Relaxed structures from a DFT study of the aqueous cleavage of the Si-O bond of Si(CH(CH3)2)(OH)2-OSiH3 (a cluster model of a low-k film or a silane's monolayer) by water; 3 further explicit waters

They can include metastable forms and fragments. Learned potentials proposed many of the starting structures.

The reactants' complex (3 C, 20 H, 7 O and 2 Si atoms, singlet), relaxed in B3LYP-D4 in a continuum of water:
32
pbc="F F F"
C -1.827 -2.753 -0.061
C -1.668 -1.466 -0.89
C -2.849 -0.503 -0.667
Si -0.027 -0.645 -0.579
O 0.146 -0.094 0.971
O 0.149 0.587 -1.648
O 1.201 -1.716 -0.765
Si 2.269 -2.754 -0.072
O 2.713 0.873 1.331
O -0.057 3.9 0.058
O 2.053 2.378 -0.835
O -1.317 2.044 1.61
H -1.017 -3.474 -0.254
H -2.782 -3.253 -0.296
H -1.829 -2.534 1.02
H -1.654 -1.748 -1.961
H -3.805 -0.994 -0.917
H -2.91 -0.185 0.387
H -2.766 0.405 -1.285
H -0.429 0.677 1.242
H 0.863 1.246 -1.465
H 2.064 -4.107 -0.643
H 3.651 -2.304 -0.366
H 2.068 -2.804 1.396
H 1.802 0.495 1.354
H 2.816 1.346 2.171
H 0.261 4.667 0.557
H -0.905 2.755 1.055
H 2.798 2.676 -1.379
H 0.756 3.448 -0.271
H 2.442 1.908 -0.052
H -2.212 1.93 1.254

The products' complex (3 C, 20 H, 7 O and 2 Si atoms, singlet), relaxed in B3LYP-D4 in a continuum of water:
32
pbc="F F F"
C -3.54 -0.753 0.437
C -2.437 -0.075 -0.396
C -2.099 1.323 0.153
Si -0.928 -1.151 -0.59
O 0.193 -0.521 -1.615
O -1.281 -2.592 -1.32
O 1.868 1.33 -0.412
Si 2.115 2.847 -1.043
O 3.545 -0.897 -0.451
O -0.271 -1.384 0.908
O 2.043 -2.713 0.932
O 0.949 0.841 2
H -3.211 -0.912 1.478
H -4.447 -0.126 0.47
H -3.83 -1.734 0.024
H -2.817 0.049 -1.429
H -1.311 1.823 -0.433
H -2.99 1.973 0.138
H -1.752 1.267 1.197
H 0.794 0.167 -1.25
H -2.006 -3.12 -0.954
H 0.857 3.634 -1.015
H 3.158 3.572 -0.276
H 2.558 2.646 -2.44
H 4.372 -0.665 -0.003
H 3.016 -0.068 -0.458
H 0.411 0.059 1.728
H 0.563 -1.935 0.944
H 2.63 -2.094 0.425
H 2.013 -3.525 0.404
H 1.531 1.238 0.534
H 0.304 1.495 2.313

An intermediate (3 C, 20 H, 7 O and 2 Si atoms, singlet), relaxed in B3LYP-D4 in a continuum of water:
32
pbc="F F F"
C -2.619 -1.141 -1.381
C -1.924 -1.044 -0.017
C -1.6 -2.447 0.532
Si -0.367 0.047 0.042
O 1.157 -0.541 0.571
O -0.524 1.717 -0.389
O 0.152 -0.279 -1.62
Si 1.164 -1.302 -2.363
O 3.142 1.262 0.047
O 0.81 2.343 2.97
O 1.41 3.08 0.628
O -0.646 0.525 1.775
H -2 -1.683 -2.113
H -2.838 -0.148 -1.807
H -3.577 -1.684 -1.294
H -2.644 -0.581 0.682
H -2.506 -3.078 0.573
H -0.869 -2.968 -0.109
H -1.178 -2.407 1.549
H 1.219 -0.58 1.537
H -0.44 1.819 -1.35
H 1.098 -2.688 -1.822
H 0.808 -1.371 -3.808
H 2.586 -0.862 -2.281
H 3.419 1.218 -0.882
H 2.498 0.515 0.166
H 0.252 1.589 2.585
H 1.539 1.918 3.449
H 2.188 2.47 0.356
H 1.259 2.885 1.639
H 0.593 2.634 0.188
H -1.562 0.782 1.948

A reactant or product on its own (3 C, 10 H, 3 O and 1 Si atoms, singlet), relaxed in B3LYP-D4 in a continuum of water:
17
pbc="F F F"
C 0.474 -0.592 -1.639
C -0.264 -0.631 -0.288
C 0.399 -1.618 0.691
Si -0.462 1.064 0.454
O -1.303 2.112 -0.503
O 1.06 1.626 0.766
O -1.4 1.085 1.811
H 0.508 -1.597 -2.091
H -0.016 0.081 -2.361
H 1.515 -0.25 -1.515
H -1.299 -0.976 -0.473
H -0.144 -1.682 1.648
H 1.437 -1.322 0.913
H 0.43 -2.632 0.257
H -0.963 2.292 -1.392
H 1.16 2.505 1.161
H -1.131 0.534 2.561
